Relaxed surfaces of SiCuGaTe4 (I-4)

Miller indices refer to the conventional cell with roughly a = 6.1 Å, c = 11.1 Å. A slab's termination, or an adsorbate's site, needn't be the most stable one. Unless it was free, the lattice is the bulk crystal's, which may come from another functional.

A (100) slab with CO added as an adsorbate (1 C, 3 Cu, 3 Ga, 1 O, 3 Si and 12 Te atoms), relaxed in r2SCAN with the first 12 atoms held:
23
Lattice="6.0441 0 0 0 11.3273 0 0 0 23.4233" pbc="T T F"
Te 4.603 1.462 5.8
Te 1.319 9.901 5.914
Si 5.935 0.123 7.308
Cu 3.369 2.395 7.767
Ga 2.664 8.97 7.862
Te 4.525 4.344 8.867
Te 1.466 6.907 8.895
Te 1.485 1.288 8.956
Te 4.63 10.015 9.064
Ga 0 2.847 10.462
Si 3.022 5.621 10.462
Cu 0 8.358 10.462
Te 1.436 10.029 11.815
Te 4.495 1.333 11.961
Te 1.552 4.312 12.049
Te 4.577 6.916 12.029
Ga 3.385 8.992 13.059
Si 0.121 0.167 13.528
Cu 3.108 2.826 13.57
C 4.082 3.921 14.673
Te 1.456 1.507 15.041
Te 4.774 9.945 14.969
O 4.621 4.582 15.422

A (100) slab with CO added as an adsorbate (1 C, 3 Cu, 3 Ga, 1 O, 3 Si and 12 Te atoms), relaxed in r2SCAN with the first 12 atoms held:
23
Lattice="6.0441 0 0 0 11.3273 0 0 0 23.4233" pbc="T T F"
Te 4.603 1.462 5.8
Te 1.319 9.901 5.914
Si 5.935 0.123 7.308
Cu 3.369 2.395 7.767
Ga 2.664 8.97 7.862
Te 4.525 4.344 8.867
Te 1.466 6.907 8.895
Te 1.485 1.288 8.956
Te 4.63 10.015 9.064
Ga 0 2.847 10.462
Si 3.022 5.621 10.462
Cu 0 8.358 10.462
Te 1.442 10.021 11.841
Te 4.546 1.276 11.943
Te 4.576 6.917 12.016
Te 1.521 4.34 12.056
Cu 2.673 2.379 13.145
Ga 3.24 8.828 13.236
Si 0.092 0.085 13.572
C 2.078 7.558 14.56
Te 4.722 9.914 15.031
Te 1.415 1.434 15.093
O 1.458 6.889 15.217

A (100) slab (3 Cu, 3 Ga, 3 Si and 12 Te atoms), relaxed in r2SCAN with the first 12 atoms held:
21
Lattice="6.0441 0 0 0 11.3273 0 0 0 23.4233" pbc="T T F"
Te 4.603 1.462 5.8
Te 1.319 9.901 5.914
Si 5.935 0.123 7.308
Cu 3.369 2.395 7.767
Ga 2.664 8.97 7.862
Te 4.525 4.344 8.867
Te 1.466 6.907 8.895
Te 1.485 1.288 8.956
Te 4.63 10.015 9.064
Ga 0 2.847 10.462
Si 3.022 5.621 10.462
Cu 0 8.358 10.462
Te 1.418 10.014 11.858
Te 4.564 1.291 11.972
Te 4.578 6.904 12.029
Te 1.518 4.343 12.055
Ga 3.378 8.966 13.065
Cu 2.668 2.391 13.154
Si 0.114 0.123 13.616
Te 4.728 9.901 15.007
Te 1.446 1.459 15.127

A (100) slab (3 Cu, 3 Ga, 3 Si and 12 Te atoms), relaxed in HSE06+D4 with the first 12 atoms held:
21
Lattice="6.0441 0 0 0 11.3273 0 0 0 23.4233" pbc="T T F"
Te 4.603 1.462 5.8
Te 1.319 9.901 5.914
Si 5.935 0.123 7.308
Cu 3.369 2.395 7.767
Ga 2.664 8.97 7.862
Te 4.525 4.344 8.867
Te 1.466 6.907 8.895
Te 1.485 1.288 8.956
Te 4.63 10.015 9.064
Ga 0 2.847 10.462
Si 3.022 5.621 10.462
Cu 0 8.358 10.462
Te 1.434 10.061 11.759
Te 4.563 1.246 11.87
Te 1.508 4.36 12.027
Te 4.559 6.893 12.02
Ga 3.371 8.989 12.965
Cu 2.702 2.382 13.082
Si 0.115 0.114 13.506
Te 4.736 9.91 14.894
Te 1.432 1.426 15.03

A (100) slab with CO added as an adsorbate (1 C, 3 Cu, 3 Ga, 1 O, 3 Si and 12 Te atoms), relaxed in HSE06+D4 with the first 12 atoms held:
23
Lattice="6.0441 0 0 0 11.3273 0 0 0 23.4233" pbc="T T F"
Te 4.603 1.462 5.8
Te 1.319 9.901 5.914
Si 5.935 0.123 7.308
Cu 3.369 2.395 7.767
Ga 2.664 8.97 7.862
Te 4.525 4.344 8.867
Te 1.466 6.907 8.895
Te 1.485 1.288 8.956
Te 4.63 10.015 9.064
Ga 0 2.847 10.462
Si 3.022 5.621 10.462
Cu 0 8.358 10.462
Te 1.463 10.073 11.712
Te 4.493 1.297 11.859
Te 1.543 4.322 12.023
Te 4.557 6.901 12.02
Ga 3.387 9.016 12.959
Si 0.132 0.172 13.407
Cu 3.122 2.782 13.469
C 4.175 3.867 14.576
Te 4.802 9.96 14.846
Te 1.444 1.484 14.937
O 4.764 4.51 15.287
